Relaxed structures from a DFT study of these cases:
- MoCl5 adsorbed on a full inhibitor layer of butanethiol (bound by BuSH + OH* → C4H9S* + H2O; 3.0 per nm²) on hydroxylated monoclinic ZrO2(-111), with 4.5 bridging OH per nm²
- the reaction O-H* + MoCl5 → O-MoCl4* + HCl at a full inhibitor layer of butanethiol (bound by BuSH + OH* → C4H9S* + H2O; 3.0 per nm²) on hydroxylated monoclinic ZrO2(-111), with 4.5 bridging OH per nm²
- the reaction [C4H9S]* + MoCl5 → Cl* + [C4H9S]MoCl4 at a full inhibitor layer of butanethiol (bound by BuSH + OH* → C4H9S* + H2O; 3.0 per nm²) on hydroxylated monoclinic ZrO2(-111), with 4.5 bridging OH per nm²
- MoCl5 adsorbed on a full inhibitor layer of butanethiol (bound by BuSH + OH* → C4H9S* + H2O; 3.0 per nm²), less one molecule per cell, on hydroxylated monoclinic ZrO2(-111), with 4.5 bridging OH per nm²
- the reaction MoCl5 → MoCl4* + Cl* at a full inhibitor layer of butanethiol (bound by BuSH + OH* → C4H9S* + H2O; 3.0 per nm²), less one molecule per cell, on hydroxylated monoclinic ZrO2(-111), with 4.5 bridging OH per nm²
- the reaction O-H* + MoCl5 → O-MoCl4* + HCl at a full inhibitor layer of butanethiol (bound by BuSH + OH* → C4H9S* + H2O; 3.0 per nm²), less one molecule per cell, on hydroxylated monoclinic ZrO2(-111), with 4.5 bridging OH per nm²
- the reaction [C4H9S]* + MoCl5 → Cl* + [C4H9S]MoCl4 at a full inhibitor layer of butanethiol (bound by BuSH + OH* → C4H9S* + H2O; 3.0 per nm²), less one molecule per cell, on hydroxylated monoclinic ZrO2(-111), with 4.5 bridging OH per nm²

They can include metastable forms and reference structures, such as a clean host or a free molecule. Learned potentials proposed many of the starting structures, and made any amorphous part.

A slab (C16H44O74S4Zr36), relaxed in r2SCAN+rVV10 with the first 45 atoms held:
174
Lattice="11.9703 0 0 -4.9808 11.1149 0 0 0 30" pbc="T T F"
H 0.136 2.003 6.001
H 6.455 5.707 6.001
H 0.808 9.414 6
H 7.439 2.711 6.131
H 1.79 6.416 6.131
H -3.862 10.115 6.135
O -0.314 2.757 6.399
O 6.005 6.461 6.4
O 0.357 10.167 6.4
O 7.946 3.331 6.665
O 2.297 7.037 6.664
O -3.355 10.739 6.665
O 10.665 0.424 7.316
O 5.014 4.129 7.315
O -0.636 7.834 7.316
O 4.149 0.677 7.63
O 8.146 0.699 7.563
Zr 9.684 2.355 7.648
O -1.501 4.382 7.631
O 2.496 4.404 7.561
Zr 4.033 6.059 7.648
O -3.155 8.109 7.562
O 4.819 8.087 7.63
Zr -1.617 9.764 7.648
Zr 3.741 2.632 8.046
Zr -1.91 6.337 8.046
Zr 4.411 10.042 8.046
Zr 6.226 0.108 8.101
Zr 0.575 3.813 8.1
Zr 6.894 7.518 8.101
O 1.751 2.014 8.175
O 8.07 5.719 8.178
O 2.42 9.424 8.178
Zr 0.501 0.4 8.405
Zr 6.821 4.106 8.405
Zr 1.17 7.811 8.405
O 5.89 2.14 8.743
O 0.24 5.845 8.743
O 6.559 9.55 8.743
O -0.659 2.231 9.026
O 5.661 5.936 9.027
O 0.01 9.641 9.027
O 8.57 3.07 9.241
O 2.919 6.775 9.241
O -2.731 10.48 9.241
O 3.802 3.005 9.993
O -1.859 6.719 9.98
O 4.462 10.418 9.991
O 6.682 0.191 10.331
O 1.027 3.886 10.304
O 7.348 7.597 10.303
O 0.243 0.316 10.545
O 6.567 4.012 10.54
O 0.911 7.732 10.542
Zr -0.092 5.736 10.845
Zr 6.222 9.437 10.845
Zr 5.557 2.034 10.861
O -1.404 4.17 11.048
O 4.915 7.87 11.039
O 4.256 0.468 11.067
Zr 6.054 6.029 11.127
Zr -0.272 2.33 11.164
Zr 0.395 9.746 11.195
Zr 8.627 3.544 11.264
Zr 2.962 7.243 11.268
Zr -2.684 10.969 11.266
O 9.732 1.721 11.41
O 4.104 5.433 11.421
O -1.558 9.152 11.42
Zr 8.425 0.148 11.596
Zr 2.774 3.87 11.577
Zr -2.872 7.574 11.572
O 1.801 1.878 11.881
O 8.115 5.563 11.877
O 2.461 9.259 11.894
O 7.297 1.991 12.125
O 1.646 5.691 12.058
O -3.999 9.406 12.078
O -1.1 6.655 12.418
O 5.206 10.304 12.447
O 4.575 2.94 12.467
O 6.14 6.534 13.134
O -0.23 2.759 13.169
O 0.472 10.202 13.246
O 8.946 3.654 13.448
O -2.352 11.077 13.439
O 3.297 7.312 13.467
O 8.084 0.016 13.709
O 2.475 3.781 13.673
O -3.212 7.45 13.669
Zr 1.496 1.778 14.039
Zr 7.873 5.477 14.037
Zr 2.221 9.142 14.05
O 0.247 0.176 14.305
Zr 7.739 2.056 14.325
Zr -3.546 9.482 14.308
Zr 4.565 3.327 14.418
O 6.579 3.9 14.4
Zr 2.044 5.724 14.386
Zr -1.087 6.992 14.374
O 0.943 7.563 14.388
Zr 5.25 10.67 14.396
O 0.068 5.164 14.559
Zr 5.091 7.28 14.648
O 6.486 8.882 14.689
O 5.791 1.505 14.793
O 9.804 1.53 14.759
Zr -1.303 3.586 14.762
O -1.49 8.977 14.753
Zr -0.668 11.045 14.78
O 4.152 5.351 14.965
O 3.309 1.81 15.105
O -2.344 5.488 15.13
O 4.012 9.101 15.137
O 0.446 2.693 15.703
O 6.712 6.353 15.721
H 1.024 3.336 16.169
H 6.45 5.626 16.297
S 1.049 9.827 16.351
S -2.672 10.298 16.642
S 8.802 2.899 16.656
H -0.118 7.274 16.725
H 11.395 0.395 16.774
S 2.08 5.281 16.921
H 6.834 0.861 17.125
H -0.301 4.813 17.181
H 8.237 5.162 17.214
H 3.093 10.716 17.22
H 1.563 1.373 17.326
H 6.735 9.105 17.324
C 2.039 10.939 17.408
H 6.91 4.036 17.605
C 11.834 0.104 17.738
C 1.366 0.362 17.677
C 7.996 4.195 17.656
C 0.431 5.443 17.702
C -0.061 6.876 17.749
H -2.143 6.404 18.043
C 6.446 9.797 18.121
H 0.708 7.506 18.206
H -1.743 8.096 18.235
H 5.353 9.756 18.186
H 11.41 0.812 18.461
C -1.393 7.084 18.462
H 1.806 0.269 18.673
H 0.535 5.035 18.71
H -0.443 10.468 18.657
H 5.049 1.016 18.859
C 1.683 10.713 18.871
C 8.456 4.153 19.108
H 9.545 4.27 19.136
H 1.851 9.662 19.13
C 0.251 11.107 19.213
H 8.51 2.029 19.322
H -3.829 9.233 19.353
C 7.056 9.324 19.435
H 7.358 0.186 19.481
H 8.038 5.026 19.626
H 6.666 8.345 19.718
H 6.977 2.747 19.781
C 8.064 2.881 19.843
C -1.301 6.906 19.973
H -0.996 5.895 20.253
H 6.838 10.02 20.251
H -0.571 7.601 20.396
H -2.262 7.1 20.452
C -0.035 11.018 20.705
H 3.909 0.159 20.931
H 0.146 10.007 21.078
H 5.588 0.582 21.271
C 8.505 2.887 21.299
H 9.591 2.984 21.377
H 8.217 1.966 21.81
H 8.06 3.724 21.843

A slab (C16Cl5H44MoO74S4Zr36, net moment 1 μB), relaxed in r2SCAN+rVV10 with the first 45 atoms held:
180
Lattice="11.9703 0 0 -4.9808 11.1149 0 0 0 30" pbc="T T F"
H 0.136 2.003 6.001
H 6.455 5.707 6.001
H 0.808 9.414 6
H 7.439 2.711 6.131
H 1.79 6.416 6.131
H -3.862 10.115 6.135
O -0.314 2.757 6.399
O 6.005 6.461 6.4
O 0.357 10.167 6.4
O 7.946 3.331 6.665
O 2.297 7.037 6.664
O -3.355 10.739 6.665
O 10.665 0.424 7.316
O 5.014 4.129 7.315
O -0.636 7.834 7.316
O 4.149 0.677 7.63
O 8.146 0.699 7.563
Zr 9.684 2.355 7.648
O -1.501 4.382 7.631
O 2.496 4.404 7.561
Zr 4.033 6.059 7.648
O -3.155 8.109 7.562
O 4.819 8.087 7.63
Zr -1.617 9.764 7.648
Zr 3.741 2.632 8.046
Zr -1.91 6.337 8.046
Zr 4.411 10.042 8.046
Zr 6.226 0.108 8.101
Zr 0.575 3.813 8.1
Zr 6.894 7.518 8.101
O 1.751 2.014 8.175
O 8.07 5.719 8.178
O 2.42 9.424 8.178
Zr 0.501 0.4 8.405
Zr 6.821 4.106 8.405
Zr 1.17 7.811 8.405
O 5.89 2.14 8.743
O 0.24 5.845 8.743
O 6.559 9.55 8.743
O -0.659 2.231 9.026
O 5.661 5.936 9.027
O 0.01 9.641 9.027
O 8.57 3.07 9.241
O 2.919 6.775 9.241
O -2.731 10.48 9.241
O 3.804 3 9.993
O -1.856 6.71 9.983
O 4.462 10.417 9.987
O 6.678 0.196 10.33
O 1.034 3.898 10.314
O 7.346 7.598 10.308
O 0.239 0.311 10.542
O 6.561 4.014 10.545
O 0.913 7.724 10.544
Zr -0.099 5.736 10.839
Zr 6.227 9.441 10.844
Zr 5.552 2.037 10.872
O -1.405 4.173 11.04
O 4.918 7.871 11.034
O 4.253 0.462 11.067
Zr -0.274 2.33 11.16
Zr 6.049 6.033 11.16
Zr 0.392 9.746 11.191
Zr 8.621 3.551 11.262
Zr 2.977 7.262 11.256
Zr -2.683 10.958 11.265
O 9.732 1.727 11.402
O 4.092 5.435 11.426
O -1.56 9.142 11.412
Zr 8.425 0.153 11.587
Zr 2.793 3.843 11.579
Zr -2.878 7.568 11.574
O 1.8 1.864 11.868
O 8.106 5.571 11.871
O 2.456 9.27 11.875
O 7.3 1.992 12.122
O 1.652 5.697 12.096
O -4.003 9.4 12.082
O -1.088 6.645 12.421
O 5.202 10.306 12.438
O 4.56 2.923 12.48
O -0.219 2.769 13.159
O 6.107 6.512 13.184
O 0.457 10.179 13.244
O 8.942 3.662 13.439
O 3.299 7.354 13.449
O -2.356 11.059 13.434
O 8.062 0.018 13.692
O 2.45 3.752 13.67
O -3.212 7.444 13.66
Zr 1.498 1.757 14.022
Zr 7.86 5.465 14.045
Zr 2.217 9.157 14.04
Zr 2.041 5.744 14.228
O 0.241 0.163 14.289
Zr 7.714 2.056 14.304
O 6.558 3.873 14.33
Zr -3.561 9.468 14.313
Zr -1.093 6.989 14.375
O 0.952 7.559 14.423
Zr 5.242 10.677 14.382
Zr 4.548 3.33 14.472
O 0.096 5.166 14.608
O 9.791 1.544 14.681
Zr -1.313 3.586 14.741
O 6.477 8.88 14.715
O 5.776 1.483 14.775
Zr 5.075 7.287 14.755
O -1.503 8.961 14.765
Zr -0.677 11.033 14.787
O 4.019 5.372 14.906
O 3.287 1.79 15.099
O -2.327 5.482 15.12
O 4.006 9.132 15.108
O 0.417 2.638 15.686
O 6.794 6.303 15.688
H 0.958 3.156 16.298
S 1.069 9.84 16.365
H 6.653 5.8 16.497
S -2.65 10.313 16.641
S 8.921 2.829 16.656
H -0.438 7.206 16.708
H 11.508 0.614 16.83
H 6.819 0.935 16.938
S 1.855 5.293 17.052
H 3.094 10.819 17.177
Cl 4.891 3.732 17.277
H 6.686 9.305 17.336
C 2.037 11.051 17.328
H 1.771 1.416 17.366
H -0.475 4.838 17.359
Cl 4.538 7.145 17.47
C 1.484 0.419 17.705
C -0.032 0.281 17.781
C -0.234 6.959 17.757
H 8.568 4.901 17.878
C 0.23 5.516 17.854
H 0.583 7.633 18.019
C 8.37 3.843 18.072
C 6.446 10.004 18.144
H 7.292 3.712 18.184
H -1.996 8.096 18.156
H 5.352 10.042 18.199
H -0.389 1.008 18.523
H 4.946 1.171 18.58
H -2.136 6.409 18.622
C -1.455 7.266 18.622
H 1.931 0.28 18.692
Mo 3.573 5.214 18.665
H -0.429 10.582 18.664
C 1.676 11.001 18.806
H 0.339 5.195 18.89
C 5.202 0.236 19.097
H 9.106 2.224 19.249
H 1.911 10.009 19.212
H 7.312 0.599 19.324
C 9.091 3.316 19.318
H 10.142 3.63 19.293
H -3.89 9.305 19.392
C 6.999 9.455 19.452
Cl 2.7 3.386 19.701
H 6.546 8.49 19.69
Cl 2.447 6.733 19.96
C -1.073 7.646 20.045
H -0.452 8.546 20.04
Cl 5.401 5.404 20.083
H 8.235 5.846 20.242
H 6.801 10.134 20.286
H -0.503 6.858 20.544
C 4.929 0.384 20.587
H 7.386 3.472 20.613
C 8.453 3.718 20.646
H -1.957 7.849 20.652
H 3.871 0.567 20.785
H 5.495 1.219 21.009
C 8.641 5.182 21.008
H -2.268 5.412 21.123
H 0.238 10.596 21.132
H 8.887 3.096 21.436
H 8.142 5.427 21.947

A slab (C12ClH35O74S3Zr36), relaxed in r2SCAN+rVV10 with the first 45 atoms held:
161
Lattice="11.9703 0 0 -4.9808 11.1149 0 0 0 30" pbc="T T F"
H 0.136 2.003 6.001
H 6.455 5.707 6.001
H 0.808 9.414 6
H 7.439 2.711 6.131
H 1.79 6.416 6.131
H -3.862 10.115 6.135
O -0.314 2.757 6.399
O 6.005 6.461 6.4
O 0.357 10.167 6.4
O 7.946 3.331 6.665
O 2.297 7.037 6.664
O -3.355 10.739 6.665
O 10.665 0.424 7.316
O 5.014 4.129 7.315
O -0.636 7.834 7.316
O 4.149 0.677 7.63
O 8.146 0.699 7.563
Zr 9.684 2.355 7.648
O -1.501 4.382 7.631
O 2.496 4.404 7.561
Zr 4.033 6.059 7.648
O -3.155 8.109 7.562
O 4.819 8.087 7.63
Zr -1.617 9.764 7.648
Zr 3.741 2.632 8.046
Zr -1.91 6.337 8.046
Zr 4.411 10.042 8.046
Zr 6.226 0.108 8.101
Zr 0.575 3.813 8.1
Zr 6.894 7.518 8.101
O 1.751 2.014 8.175
O 8.07 5.719 8.178
O 2.42 9.424 8.178
Zr 0.501 0.4 8.405
Zr 6.821 4.106 8.405
Zr 1.17 7.811 8.405
O 5.89 2.14 8.743
O 0.24 5.845 8.743
O 6.559 9.55 8.743
O -0.659 2.231 9.026
O 5.661 5.936 9.027
O 0.01 9.641 9.027
O 8.57 3.07 9.241
O 2.919 6.775 9.241
O -2.731 10.48 9.241
O 3.806 2.989 9.986
O -1.853 6.713 9.987
O 4.46 10.415 9.985
O 6.68 0.192 10.323
O 1.028 3.899 10.308
O 7.345 7.598 10.32
O 0.235 0.311 10.538
O 6.56 4.017 10.547
O 0.914 7.724 10.545
Zr -0.109 5.739 10.834
Zr 6.229 9.447 10.845
Zr 5.567 2.027 10.855
O -1.408 4.171 11.03
O 4.921 7.871 11.049
O 4.255 0.461 11.064
Zr -0.283 2.329 11.164
Zr 6.045 6.037 11.191
Zr 0.393 9.745 11.196
Zr 8.616 3.555 11.265
Zr 2.985 7.268 11.255
Zr -2.682 10.957 11.265
O 9.734 1.731 11.412
O 4.079 5.431 11.419
O -1.554 9.137 11.423
Zr 2.782 3.838 11.541
Zr 8.425 0.157 11.585
Zr -2.878 7.568 11.583
O 1.785 1.855 11.859
O 8.112 5.573 11.875
O 2.46 9.27 11.877
O 7.297 1.998 12.111
O 1.649 5.696 12.086
O -3.996 9.407 12.078
O 4.562 2.924 12.45
O -1.082 6.616 12.444
O 5.204 10.322 12.426
O -0.222 2.811 13.171
O 6.079 6.441 13.219
O 0.462 10.194 13.244
O 8.939 3.654 13.443
O -2.341 11.072 13.445
O 3.322 7.345 13.471
O 2.43 3.728 13.611
O 8.076 0.041 13.681
O -3.21 7.455 13.656
Zr 1.505 1.763 14.02
Zr 7.845 5.472 14.043
Zr 2.221 9.156 14.038
O 0.245 0.177 14.246
Zr 2.057 5.724 14.162
Zr 7.726 2.064 14.32
O 0.958 7.549 14.342
Zr -3.567 9.472 14.315
Zr 4.549 3.319 14.4
O 6.553 3.869 14.382
Zr -1.065 7.002 14.391
Zr 5.239 10.695 14.375
O 6.457 8.907 14.698
O 5.786 1.466 14.767
O 9.796 1.554 14.762
Zr -1.308 3.596 14.768
O 0.182 5.188 14.813
O -1.496 8.962 14.767
Zr -0.665 11.034 14.796
O 3.948 5.268 14.947
Zr 5.055 7.323 14.862
O 3.295 1.819 15.121
O -2.299 5.48 15.088
O 3.989 9.184 15.093
O 0.415 2.624 15.7
O 6.849 6.384 15.658
H 0.906 3.135 16.348
S 1.014 9.737 16.362
H 11.53 0.542 16.605
H 6.817 6.189 16.598
H 7.586 0.433 16.7
S 8.799 2.954 16.655
S -2.69 10.276 16.655
H 8.488 5.223 17.322
Cl 4.453 7.121 17.285
C 2.135 10.796 17.338
H 1.729 1.365 17.408
H 6.961 4.312 17.407
H 4.623 0.962 17.485
H 5.906 2.163 17.467
H 6.712 9.251 17.465
C 11.835 0.281 17.622
C 8.031 4.284 17.638
C 1.384 0.37 17.691
H 2.919 10.121 17.687
H 5.197 10.046 17.79
C 6.261 10.059 18.048
C 5.406 1.423 18.103
H 11.419 1.081 18.249
C 6.418 0.361 18.506
H 1.736 0.186 18.709
H 7.972 6.945 18.783
H 4.054 2.884 18.978
H 7.197 0.823 19.125
C 8.232 4.06 19.129
H 0.95 10.717 19.129
C 4.75 2.105 19.295
H 9.306 4.012 19.342
H 7.819 3.084 19.4
C 6.412 9.767 19.533
H 6.511 5.191 19.768
C 8.197 6.534 19.77
H 5.921 8.827 19.79
H 7.462 9.68 19.822
H 4.196 1.384 19.899
H 5.496 2.574 19.942
H -2.685 6.501 19.875
C 7.586 5.153 19.979
H 5.963 10.561 20.136
H 7.813 7.245 20.502
H 7.683 4.871 21.032

A slab (C12Cl5H36MoO75S3Zr36, net moment 1 μB), relaxed in r2SCAN+rVV10 with the first 45 atoms held:
168
Lattice="11.9703 0 0 -4.9808 11.1149 0 0 0 30" pbc="T T F"
H 0.136 2.003 6.001
H 6.455 5.707 6.001
H 0.808 9.414 6
H 7.439 2.711 6.131
H 1.79 6.416 6.131
H -3.862 10.115 6.135
O -0.314 2.757 6.399
O 6.005 6.461 6.4
O 0.357 10.167 6.4
O 7.946 3.331 6.665
O 2.297 7.037 6.664
O -3.355 10.739 6.665
O 10.665 0.424 7.316
O 5.014 4.129 7.315
O -0.636 7.834 7.316
O 4.149 0.677 7.63
O 8.146 0.699 7.563
Zr 9.684 2.355 7.648
O -1.501 4.382 7.631
O 2.496 4.404 7.561
Zr 4.033 6.059 7.648
O -3.155 8.109 7.562
O 4.819 8.087 7.63
Zr -1.617 9.764 7.648
Zr 3.741 2.632 8.046
Zr -1.91 6.337 8.046
Zr 4.411 10.042 8.046
Zr 6.226 0.108 8.101
Zr 0.575 3.813 8.1
Zr 6.894 7.518 8.101
O 1.751 2.014 8.175
O 8.07 5.719 8.178
O 2.42 9.424 8.178
Zr 0.501 0.4 8.405
Zr 6.821 4.106 8.405
Zr 1.17 7.811 8.405
O 5.89 2.14 8.743
O 0.24 5.845 8.743
O 6.559 9.55 8.743
O -0.659 2.231 9.026
O 5.661 5.936 9.027
O 0.01 9.641 9.027
O 8.57 3.07 9.241
O 2.919 6.775 9.241
O -2.731 10.48 9.241
O 3.804 3.009 9.993
O -1.857 6.701 9.985
O 4.46 10.412 9.991
O 6.681 0.194 10.327
O 1.035 3.896 10.317
O 7.346 7.601 10.311
O 0.241 0.311 10.544
O 6.56 4.015 10.545
O 0.916 7.722 10.542
Zr -0.096 5.731 10.836
Zr 6.224 9.444 10.847
Zr 5.552 2.037 10.873
O 4.248 0.467 11.048
O 4.916 7.873 11.037
O -1.402 4.171 11.054
Zr -0.274 2.327 11.163
Zr 6.047 6.033 11.158
Zr 0.393 9.745 11.171
Zr 8.619 3.544 11.263
Zr 2.975 7.268 11.264
Zr -2.68 10.958 11.265
O 9.732 1.723 11.399
O 4.091 5.44 11.433
O -1.566 9.142 11.396
Zr 8.421 0.151 11.594
Zr 2.796 3.844 11.584
Zr -2.878 7.572 11.572
O 1.803 1.862 11.875
O 8.107 5.567 11.871
O 2.45 9.27 11.893
O 7.3 1.991 12.119
O 1.649 5.697 12.101
O -4.005 9.401 12.096
O -1.072 6.665 12.418
O 5.207 10.309 12.449
O 4.56 2.927 12.481
O -0.226 2.74 13.167
O 6.104 6.519 13.181
O 0.443 10.189 13.194
O 8.948 3.648 13.439
O -2.343 11.045 13.438
O 3.27 7.36 13.455
O 8.063 0.025 13.695
O 2.457 3.749 13.681
O -3.21 7.442 13.655
Zr 1.509 1.746 14.025
Zr 7.864 5.462 14.034
Zr 2.171 9.185 14.065
Zr 2.049 5.745 14.233
O 0.253 0.155 14.32
Zr 7.709 2.057 14.327
O 6.556 3.881 14.334
Zr -3.556 9.464 14.319
Zr -1.08 6.978 14.366
Zr 5.235 10.668 14.397
Zr 4.549 3.322 14.477
O 0.959 7.552 14.532
O 0.1 5.151 14.579
O 9.796 1.525 14.735
Zr -1.313 3.564 14.742
Zr 5.068 7.286 14.748
O 6.472 8.891 14.745
O 5.775 1.495 14.755
O -1.497 8.944 14.763
Zr -0.647 11.008 14.779
O 4.022 5.382 14.919
O 3.297 1.77 15.09
O -2.317 5.48 15.114
O 3.977 9.123 15.119
O 0.43 2.642 15.692
O 6.816 6.33 15.652
O 1.064 10.053 15.749
H 0.972 3.149 16.308
H 0.879 9.413 16.446
H 6.762 5.933 16.527
S 8.847 2.904 16.644
S -2.532 10.306 16.658
H 11.697 0.553 16.875
H -0.506 5.258 16.906
S 1.825 5.464 17.103
H 2.024 1.451 17.326
Cl 4.664 3.647 17.339
H -0.727 7.901 17.319
H 8.665 5.167 17.416
Cl 4.676 7.093 17.495
C 1.703 0.483 17.717
H 7.154 4.259 17.695
C 8.245 4.218 17.76
C 0.141 5.266 17.788
H 4.599 10.452 17.814
C 0.19 0.41 17.858
H 6.889 9.389 17.892
H 0.921 7.914 17.971
C -0.134 7.767 18.238
H 0.108 4.276 18.255
H -0.129 1.279 18.451
C 6.651 10.258 18.516
H 2.176 0.358 18.695
Mo 3.541 5.298 18.714
C -0.302 6.347 18.76
C 5.149 10.335 18.755
H -0.403 9.822 18.884
H -1.359 6.155 18.977
H 8.287 1.804 19.143
C 8.651 3.917 19.199
H 4.77 9.435 19.242
H 9.744 3.822 19.257
C -0.557 8.81 19.261
H 9.881 0.079 19.385
H -1.617 8.709 19.503
H 7.169 10.102 19.47
H 6.916 2.756 19.676
H 0.231 6.237 19.707
C 8.004 2.659 19.762
Cl 2.348 3.666 19.784
H 8.374 4.779 19.819
Cl 2.744 6.984 20.033
Cl 5.385 5.078 20.12
H 0.02 8.697 20.181
C 8.39 2.409 21.212
H 9.473 2.301 21.317
H 7.928 1.498 21.596
H 8.076 3.238 21.851

A slab (C12Cl5H36MoO75S3Zr36, net moment 1 μB), relaxed in r2SCAN+rVV10 with the first 45 atoms held:
168
Lattice="11.9703 0 0 -4.9808 11.1149 0 0 0 30" pbc="T T F"
H 0.136 2.003 6.001
H 6.455 5.707 6.001
H 0.808 9.414 6
H 7.439 2.711 6.131
H 1.79 6.416 6.131
H -3.862 10.115 6.135
O -0.314 2.757 6.399
O 6.005 6.461 6.4
O 0.357 10.167 6.4
O 7.946 3.331 6.665
O 2.297 7.037 6.664
O -3.355 10.739 6.665
O 10.665 0.424 7.316
O 5.014 4.129 7.315
O -0.636 7.834 7.316
O 4.149 0.677 7.63
O 8.146 0.699 7.563
Zr 9.684 2.355 7.648
O -1.501 4.382 7.631
O 2.496 4.404 7.561
Zr 4.033 6.059 7.648
O -3.155 8.109 7.562
O 4.819 8.087 7.63
Zr -1.617 9.764 7.648
Zr 3.741 2.632 8.046
Zr -1.91 6.337 8.046
Zr 4.411 10.042 8.046
Zr 6.226 0.108 8.101
Zr 0.575 3.813 8.1
Zr 6.894 7.518 8.101
O 1.751 2.014 8.175
O 8.07 5.719 8.178
O 2.42 9.424 8.178
Zr 0.501 0.4 8.405
Zr 6.821 4.106 8.405
Zr 1.17 7.811 8.405
O 5.89 2.14 8.743
O 0.24 5.845 8.743
O 6.559 9.55 8.743
O -0.659 2.231 9.026
O 5.661 5.936 9.027
O 0.01 9.641 9.027
O 8.57 3.07 9.241
O 2.919 6.775 9.241
O -2.731 10.48 9.241
O 3.803 3.008 9.992
O -1.856 6.703 9.984
O 4.461 10.413 9.989
O 6.68 0.194 10.326
O 1.035 3.896 10.318
O 7.345 7.6 10.31
O 0.24 0.312 10.544
O 6.56 4.016 10.545
O 0.916 7.721 10.543
Zr -0.095 5.732 10.837
Zr 6.225 9.443 10.846
Zr 5.551 2.037 10.87
O 4.249 0.466 11.048
O -1.402 4.171 11.049
O 4.916 7.872 11.034
Zr -0.275 2.329 11.167
Zr 6.046 6.034 11.162
Zr 0.392 9.744 11.171
Zr 8.62 3.549 11.263
Zr 2.977 7.265 11.264
Zr -2.681 10.96 11.265
O 9.732 1.726 11.403
O 4.091 5.437 11.435
O -1.565 9.14 11.399
Zr 8.423 0.154 11.588
Zr 2.795 3.841 11.585
Zr -2.878 7.571 11.571
O 1.798 1.863 11.878
O 8.105 5.571 11.871
O 2.451 9.269 11.889
O 7.299 1.995 12.117
O 1.651 5.696 12.103
O -4.004 9.402 12.089
O -1.079 6.651 12.42
O 5.206 10.31 12.444
O 4.556 2.917 12.477
O -0.228 2.747 13.173
O 6.104 6.526 13.185
O 0.439 10.183 13.197
O 8.953 3.655 13.438
O -2.345 11.048 13.435
O 3.292 7.363 13.458
O 8.066 0.031 13.683
O 2.453 3.748 13.683
O -3.21 7.446 13.656
Zr 1.505 1.749 14.033
Zr 7.859 5.469 14.036
Zr 2.181 9.182 14.052
Zr 2.056 5.745 14.235
O 0.249 0.157 14.317
Zr 7.714 2.069 14.309
O 6.556 3.887 14.302
Zr -3.555 9.464 14.309
Zr -1.077 6.981 14.366
Zr 5.235 10.674 14.392
Zr 4.553 3.324 14.472
O 0.96 7.554 14.466
O 0.106 5.16 14.628
O 9.781 1.527 14.747
O 6.466 8.889 14.725
O -1.486 8.951 14.749
O 5.786 1.509 14.783
Zr -1.312 3.572 14.758
Zr 5.066 7.292 14.761
Zr -0.644 11.008 14.778
O 4.03 5.373 14.906
O 3.302 1.762 15.087
O -2.319 5.484 15.111
O 3.97 9.143 15.136
O 0.422 2.636 15.705
O 6.797 6.322 15.668
O 1.084 10.055 15.726
H 0.931 3.172 16.328
H 6.704 5.896 16.526
H 1.551 10.456 16.464
S -2.56 10.276 16.636
S 8.854 2.935 16.665
H 11.607 0.572 16.874
H 0.244 8.129 16.887
S 1.864 5.411 17.08
H 8.636 5.255 17.228
H -0.472 5.814 17.204
Cl 4.818 3.624 17.262
H 1.871 1.379 17.372
H 6.794 9.261 17.36
Cl 4.588 7.074 17.531
C 1.596 0.382 17.718
C 0.082 0.235 17.816
C 8.407 4.328 17.758
C 0.368 6.167 17.813
C 0.473 7.693 17.863
H 7.337 4.29 17.978
H 1.512 7.966 18.07
H 5.476 9.992 18.247
C 6.568 9.954 18.177
H -0.148 10.366 18.314
H -0.265 0.954 18.571
H -1.466 8.257 18.626
H 2.06 0.243 18.698
Mo 3.566 5.101 18.7
H -1.705 4.031 18.8
H 0.26 5.741 18.81
C -0.419 8.309 18.939
C 9.22 4.259 19.047
H -2.45 6.376 19.197
C -0.042 9.758 19.215
H -3.751 9.238 19.394
C 7.141 9.397 19.473
H 0.992 9.831 19.564
Cl 2.662 3.279 19.686
H 8.867 3.424 19.662
H 6.685 8.434 19.714
C 9.163 5.562 19.836
H -0.327 7.726 19.862
Cl 5.457 5.27 20.026
H -0.685 10.195 19.982
H 8.123 5.803 20.072
Cl 2.513 6.543 20.14
H 6.961 10.074 20.312
H -0.936 5.279 20.905
C -1.985 5.508 21.115
H -2.017 6.458 21.651
H 9.612 4.732 21.788
